Relaxed surfaces of Zr2CN (R-3m)

Miller indices refer to the conventional cell with roughly a = 3.3 Å, c = 16.1 Å. A slab's termination, or an adsorbate's site, needn't be the most stable one. Unless it was free, the lattice is the bulk crystal's, which may come from another functional.

A (10-14) slab with NH3 added as an adsorbate (C8H3N9Zr16), relaxed in r2SCAN with the first 16 atoms held:
36
Lattice="6.576 0 0 0 6.5786 0 0 0 21.9931" pbc="T T F"
N 1.644 1.656 6.288
N 4.932 1.656 6.288
C 1.644 4.921 6.266
C 4.932 4.921 6.266
Zr 0 3.297 6.381
Zr 3.288 3.297 6.381
Zr 0 6.574 6.355
Zr 3.288 6.574 6.355
N 0 3.289 8.504
N 3.288 3.289 8.504
C 0 6.576 8.533
C 3.288 6.576 8.533
Zr 1.644 1.621 8.619
Zr 4.932 1.621 8.619
Zr 1.644 4.958 8.619
Zr 4.932 4.958 8.619
Zr 0.008 0.012 10.871
Zr 3.28 0.012 10.872
Zr 0.01 3.274 10.874
Zr 3.278 3.273 10.874
C 1.644 1.647 10.961
C 4.932 1.648 10.958
N 1.644 4.931 10.981
N 4.932 4.93 10.99
Zr 1.644 1.641 13.127
Zr 4.932 1.646 13.129
Zr 4.931 4.928 13.1
C 3.292 3.294 13.245
C 6.572 3.294 13.246
Zr 1.643 4.925 13.186
N 3.295 6.57 13.212
N 6.57 6.569 13.212
N 1.652 4.932 15.652
H 0.846 4.379 15.917
H 2.487 4.418 15.905
H 1.634 5.812 16.151
